Relaxed point defects in YThBe4Cu6 (P6/mmm)

Each is one defect in a periodic cell, named by the atoms that it adds and removes. Nearby atoms may have rearranged, and its site needn't be the most stable one. Unless it was free, the lattice is the bulk crystal's, which may come from another functional.

One Y vacancy (Be32Cu48Th8Y7), relaxed in r2SCAN:
95
Lattice="5.092 8.8196 0 5.092 -8.8196 0 0 0 -14.5896" pbc="T T T"
Cu 5.092 -4.423 -12.84
Cu 3.808 -2.198 -12.84
Cu 6.376 -2.198 -12.84
Cu 3.808 2.198 -12.84
Cu 6.376 2.198 -12.84
Cu 5.092 4.423 -12.84
Cu 3.803 -6.587 -12.73
Cu 1.289 -2.232 -12.73
Cu 2.578 0 -12.73
Cu 7.606 0 -12.73
Cu 1.289 2.232 -12.73
Cu 3.803 6.587 -12.73
Th 0 0 -11.088
Be 5.092 -2.94 -10.991
Be 5.092 2.94 -10.991
Be 5.092 -5.877 -10.92
Th 2.546 -4.41 -10.94
Be 2.548 -1.471 -10.92
Be 7.635 -1.471 -10.92
Th 5.092 0 -10.94
Be 2.548 1.471 -10.92
Be 7.635 1.471 -10.92
Th 2.546 4.41 -10.94
Be 5.092 5.877 -10.92
Cu 3.826 -6.626 -9.094
Cu 5.092 -4.406 -9.117
Cu 1.266 -2.193 -9.094
Cu 3.822 -2.207 -9.117
Cu 6.362 -2.207 -9.117
Cu 2.533 0 -9.094
Cu 7.651 0 -9.094
Cu 1.266 2.193 -9.094
Cu 3.822 2.207 -9.117
Cu 6.362 2.207 -9.117
Cu 5.092 4.406 -9.117
Cu 3.826 6.626 -9.094
Be 5.092 -5.857 -7.295
Y 2.546 -4.41 -7.295
Be 5.092 -2.94 -7.295
Be 2.565 -1.481 -7.295
Be 7.619 -1.481 -7.295
Y 0 0 -7.295
Y 5.092 0 -7.295
Be 2.565 1.481 -7.295
Be 7.619 1.481 -7.295
Be 5.092 2.94 -7.295
Y 2.546 4.41 -7.295
Be 5.092 5.857 -7.295
Cu 3.826 -6.626 -5.496
Cu 5.092 -4.406 -5.473
Cu 1.266 -2.193 -5.496
Cu 3.822 -2.207 -5.473
Cu 6.362 -2.207 -5.473
Cu 2.533 0 -5.496
Cu 7.651 0 -5.496
Cu 1.266 2.193 -5.496
Cu 3.822 2.207 -5.473
Cu 6.362 2.207 -5.473
Cu 5.092 4.406 -5.473
Cu 3.826 6.626 -5.496
Be 5.092 -5.877 -3.67
Be 2.548 -1.471 -3.67
Be 7.635 -1.471 -3.67
Be 2.548 1.471 -3.67
Be 7.635 1.471 -3.67
Be 5.092 5.877 -3.67
Th 2.546 -4.41 -3.65
Be 5.092 -2.94 -3.599
Th 5.092 0 -3.65
Be 5.092 2.94 -3.599
Th 2.546 4.41 -3.65
Th 0 0 -3.501
Cu 3.803 -6.587 -1.859
Cu 1.289 -2.232 -1.859
Cu 2.578 0 -1.859
Cu 7.606 0 -1.859
Cu 1.289 2.232 -1.859
Cu 3.803 6.587 -1.859
Cu 5.092 -4.423 -1.75
Cu 3.808 -2.198 -1.75
Cu 6.376 -2.198 -1.75
Cu 3.808 2.198 -1.75
Cu 6.376 2.198 -1.75
Cu 5.092 4.423 -1.75
Be 5.092 -6.138 0
Y 2.546 -4.41 0
Be 5.092 -2.94 0
Be 2.323 -1.341 0
Be 7.861 -1.341 0
Y 5.092 0 0
Be 2.323 1.341 0
Be 7.861 1.341 0
Be 5.092 2.94 0
Y 2.546 4.41 0
Be 5.092 6.138 0

One Th vacancy (Be32Cu48Th7Y8), relaxed in r2SCAN:
95
Lattice="5.092 8.8196 0 5.092 -8.8196 0 0 0 -14.5896" pbc="T T T"
Y 2.546 -4.41 -14.57
Y 5.092 0 -14.57
Y 2.546 4.41 -14.57
Be 5.092 -2.94 -14.549
Be 5.092 2.94 -14.549
Y 0 0 -14.409
Cu 3.808 -6.596 -12.831
Cu 1.284 -2.224 -12.831
Cu 2.568 0 -12.831
Cu 7.616 0 -12.831
Cu 1.284 2.224 -12.831
Cu 3.808 6.596 -12.831
Cu 5.092 -4.42 -12.728
Cu 3.81 -2.2 -12.728
Cu 6.374 -2.2 -12.728
Cu 3.81 2.2 -12.728
Cu 6.374 2.2 -12.728
Cu 5.092 4.42 -12.728
Be 5.092 -6.266 -10.942
Th 2.546 -4.41 -10.942
Be 5.092 -2.94 -10.942
Be 2.212 -1.277 -10.942
Be 7.972 -1.277 -10.942
Th 5.092 0 -10.942
Be 2.212 1.277 -10.942
Be 7.972 1.277 -10.942
Be 5.092 2.94 -10.942
Th 2.546 4.41 -10.942
Be 5.092 6.266 -10.942
Cu 5.092 -4.42 -9.157
Cu 3.81 -2.2 -9.157
Cu 6.374 -2.2 -9.157
Cu 3.81 2.2 -9.157
Cu 6.374 2.2 -9.157
Cu 5.092 4.42 -9.157
Cu 3.808 -6.596 -9.053
Cu 1.284 -2.224 -9.053
Cu 2.568 0 -9.053
Cu 7.616 0 -9.053
Cu 1.284 2.224 -9.053
Cu 3.808 6.596 -9.053
Y 0 0 -7.475
Be 5.092 -5.86 -7.282
Y 2.546 -4.41 -7.314
Be 5.092 -2.94 -7.335
Be 2.563 -1.48 -7.282
Be 7.621 -1.48 -7.282
Y 5.092 0 -7.314
Be 2.563 1.48 -7.282
Be 7.621 1.48 -7.282
Be 5.092 2.94 -7.335
Y 2.546 4.41 -7.314
Be 5.092 5.86 -7.282
Cu 3.82 -6.617 -5.495
Cu 5.092 -4.405 -5.498
Cu 1.272 -2.203 -5.495
Cu 3.824 -2.208 -5.498
Cu 6.36 -2.208 -5.498
Cu 2.544 0 -5.495
Cu 7.64 0 -5.495
Cu 1.272 2.203 -5.495
Cu 3.824 2.208 -5.498
Cu 6.36 2.208 -5.498
Cu 5.092 4.405 -5.498
Cu 3.82 6.617 -5.495
Be 5.092 -5.88 -3.647
Th 2.546 -4.41 -3.647
Be 5.092 -2.94 -3.647
Be 2.546 -1.47 -3.647
Be 7.638 -1.47 -3.647
Th 0 0 -3.647
Th 5.092 0 -3.647
Be 2.546 1.47 -3.647
Be 7.638 1.47 -3.647
Be 5.092 2.94 -3.647
Th 2.546 4.41 -3.647
Be 5.092 5.88 -3.647
Cu 3.82 -6.617 -1.8
Cu 5.092 -4.405 -1.797
Cu 1.272 -2.203 -1.8
Cu 3.824 -2.208 -1.797
Cu 6.36 -2.208 -1.797
Cu 2.544 0 -1.8
Cu 7.64 0 -1.8
Cu 1.272 2.203 -1.8
Cu 3.824 2.208 -1.797
Cu 6.36 2.208 -1.797
Cu 5.092 4.405 -1.797
Cu 3.82 6.617 -1.8
Be 5.092 -5.86 -0.012
Be 2.563 -1.48 -0.012
Be 7.621 -1.48 -0.012
Be 2.563 1.48 -0.012
Be 7.621 1.48 -0.012
Be 5.092 5.86 -0.012

One Cu vacancy (Be32Cu47Th8Y8), relaxed in r2SCAN:
95
Lattice="5.092 8.8196 0 5.092 -8.8196 0 0 0 -14.5896" pbc="T T T"
Be 5.058 -5.882 -14.583
Y 2.546 -4.365 -14.571
Be 5.111 -2.936 -14.582
Be 7.638 -1.506 -14.579
Y 5.112 -0.008 -14.565
Y 10.163 -0.008 -14.565
Be 7.638 1.512 -14.586
Be 5.125 2.937 -14.583
Y 2.546 4.378 -14.562
Be 5.073 5.884 -14.582
Be 2.546 1.368 -14.549
Cu 3.82 -6.609 -12.776
Cu 5.093 -4.41 -12.785
Cu 6.364 -2.209 -12.762
Cu 1.278 -2.134 -12.805
Cu 3.813 -2.134 -12.805
Be 2.546 -0.052 -12.791
Cu 7.638 0.006 -12.782
Cu 1.282 2.141 -12.797
Cu 3.809 2.141 -12.797
Cu 6.364 2.211 -12.776
Cu 5.091 4.409 -12.785
Cu 3.819 6.611 -12.762
Be 5.101 -2.917 -10.954
Be 2.546 -1.496 -10.958
Be 5.083 5.902 -10.954
Be 5.039 -5.848 -10.95
Th 2.546 -4.393 -10.947
Be 7.638 -1.454 -10.947
Th 0.104 0.061 -10.927
Th 4.988 0.061 -10.927
Be 7.638 1.449 -10.943
Be 5.144 2.972 -10.95
Th 2.546 4.304 -10.948
Cu 3.821 -6.61 -9.096
Cu 6.365 -6.602 -9.093
Cu 5.091 -4.406 -9.108
Cu 1.28 -2.203 -9.11
Cu 3.812 -2.203 -9.11
Cu 6.359 -2.197 -9.117
Cu 2.546 0.003 -9.057
Cu 7.638 0.007 -9.119
Cu 3.818 2.217 -9.093
Cu 6.362 2.21 -9.096
Cu 5.092 4.414 -9.108
Cu 3.824 6.622 -9.117
Be 5.1 -5.87 -7.293
Y 7.638 -4.37 -7.314
Be 5.072 -2.939 -7.305
Be 2.546 -1.514 -7.287
Be 7.638 -1.442 -7.308
Y 5.091 -0.004 -7.298
Be 7.638 1.449 -7.302
Be 2.546 1.506 -7.323
Be 5.084 2.95 -7.293
Y 7.638 4.39 -7.294
Be 5.112 5.88 -7.305
Y 5.093 8.816 -7.298
Cu 3.82 -6.616 -5.492
Cu 5.094 -4.407 -5.487
Cu 3.82 -2.207 -5.479
Cu 6.365 -2.203 -5.501
Cu 8.911 -2.203 -5.501
Cu 2.546 0.003 -5.522
Cu 7.638 0.001 -5.482
Cu 1.276 2.21 -5.5
Cu 3.815 2.21 -5.5
Cu 6.363 2.203 -5.492
Cu 5.089 4.412 -5.487
Cu 6.364 6.612 -5.479
Be 2.546 -1.455 -3.653
Be 2.546 1.475 -3.65
Be 5.105 -5.884 -3.644
Th 2.546 -4.407 -3.639
Be 5.104 -2.94 -3.645
Be 7.638 -1.476 -3.647
Th 0.002 0.002 -3.641
Th 5.09 0.002 -3.641
Be 7.638 1.466 -3.645
Be 5.079 2.936 -3.644
Th 2.546 4.402 -3.638
Be 5.079 5.88 -3.645
Cu 3.817 -6.612 -1.811
Cu 5.096 -4.411 -1.796
Cu 3.824 -2.203 -1.807
Cu 6.369 -2.21 -1.8
Cu 8.907 -2.21 -1.8
Cu 2.546 0.005 -1.825
Cu 7.638 -0.001 -1.789
Cu 1.273 2.199 -1.769
Cu 3.819 2.199 -1.769
Cu 6.367 2.208 -1.811
Cu 5.087 4.409 -1.796
Cu 6.36 6.616 -1.807
Be 2.546 -1.401 -0.028

One Be vacancy (Be31Cu48Th8Y8), relaxed in r2SCAN:
95
Lattice="5.092 8.8196 0 5.092 -8.8196 0 0 0 -14.5896" pbc="T T T"
Be 5.092 -5.88 -14.562
Be 2.548 -1.469 -14.586
Be 7.636 -1.469 -14.586
Be 5.092 2.938 -14.586
Y 2.56 4.418 -14.575
Y 7.624 4.418 -14.575
Be 5.092 5.88 -14.582
Y 5.092 8.803 -14.575
Cu 5.092 -4.406 -12.8
Cu 1.274 -2.204 -12.768
Cu 3.819 -2.206 -12.784
Cu 6.365 -2.206 -12.784
Cu 8.91 -2.204 -12.768
Cu 2.545 0.001 -12.784
Cu 7.639 0.001 -12.784
Cu 1.277 2.203 -12.8
Cu 3.818 2.205 -12.784
Cu 6.366 2.205 -12.784
Cu 8.907 2.203 -12.8
Cu 5.092 4.409 -12.768
Th 5.092 -8.709 -10.942
Th 2.642 -4.465 -10.942
Th 7.542 -4.465 -10.942
Be 5.092 -2.88 -10.942
Be 2.527 -1.481 -10.942
Be 7.657 -1.481 -10.942
Th 5.092 0 -10.942
Be 2.598 1.44 -10.942
Be 7.586 1.44 -10.942
Be 5.092 2.961 -10.942
Be 5.092 5.88 -10.942
Cu 5.092 -4.406 -9.085
Cu 1.274 -2.204 -9.116
Cu 3.819 -2.206 -9.1
Cu 6.365 -2.206 -9.1
Cu 8.91 -2.204 -9.116
Cu 2.545 0.001 -9.1
Cu 7.639 0.001 -9.1
Cu 1.277 2.203 -9.085
Cu 3.818 2.205 -9.1
Cu 6.366 2.205 -9.1
Cu 8.907 2.203 -9.085
Cu 5.092 4.409 -9.116
Be 5.092 -5.88 -7.322
Be 5.092 -2.929 -7.289
Be 2.548 -1.469 -7.298
Be 7.636 -1.469 -7.298
Y 5.092 0 -7.295
Be 2.556 1.464 -7.289
Be 7.628 1.464 -7.289
Be 5.092 2.938 -7.298
Y 2.56 4.418 -7.309
Y 7.624 4.418 -7.309
Be 5.092 5.88 -7.302
Y 5.092 8.803 -7.309
Cu 3.821 -6.614 -5.505
Cu 6.363 -6.614 -5.505
Cu 5.092 -4.412 -5.505
Cu 1.272 -2.205 -5.493
Cu 3.818 -2.206 -5.487
Cu 6.366 -2.206 -5.487
Cu 2.544 -0.001 -5.487
Cu 7.64 -0.001 -5.487
Cu 3.819 2.207 -5.487
Cu 6.365 2.207 -5.487
Cu 5.092 4.411 -5.493
Cu 3.82 6.614 -5.493
Th 5.092 -8.816 -3.647
Be 5.092 -5.88 -3.647
Th 2.549 -4.412 -3.647
Th 7.635 -4.412 -3.647
Be 5.092 -2.949 -3.647
Be 2.542 -1.472 -3.647
Be 7.642 -1.472 -3.647
Th 5.092 0 -3.647
Be 2.538 1.475 -3.647
Be 7.646 1.475 -3.647
Be 5.092 2.944 -3.647
Be 5.092 5.88 -3.647
Cu 3.821 -6.614 -1.79
Cu 6.363 -6.614 -1.79
Cu 5.092 -4.412 -1.79
Cu 1.272 -2.205 -1.802
Cu 3.818 -2.206 -1.808
Cu 6.366 -2.206 -1.808
Cu 2.544 -0.001 -1.808
Cu 7.64 -0.001 -1.808
Cu 3.819 2.207 -1.808
Cu 6.365 2.207 -1.808
Cu 5.092 4.411 -1.802
Cu 3.82 6.614 -1.802
Be 5.092 -2.929 -0.006
Y 5.092 0 0
Be 2.556 1.464 -0.006
Be 7.628 1.464 -0.006
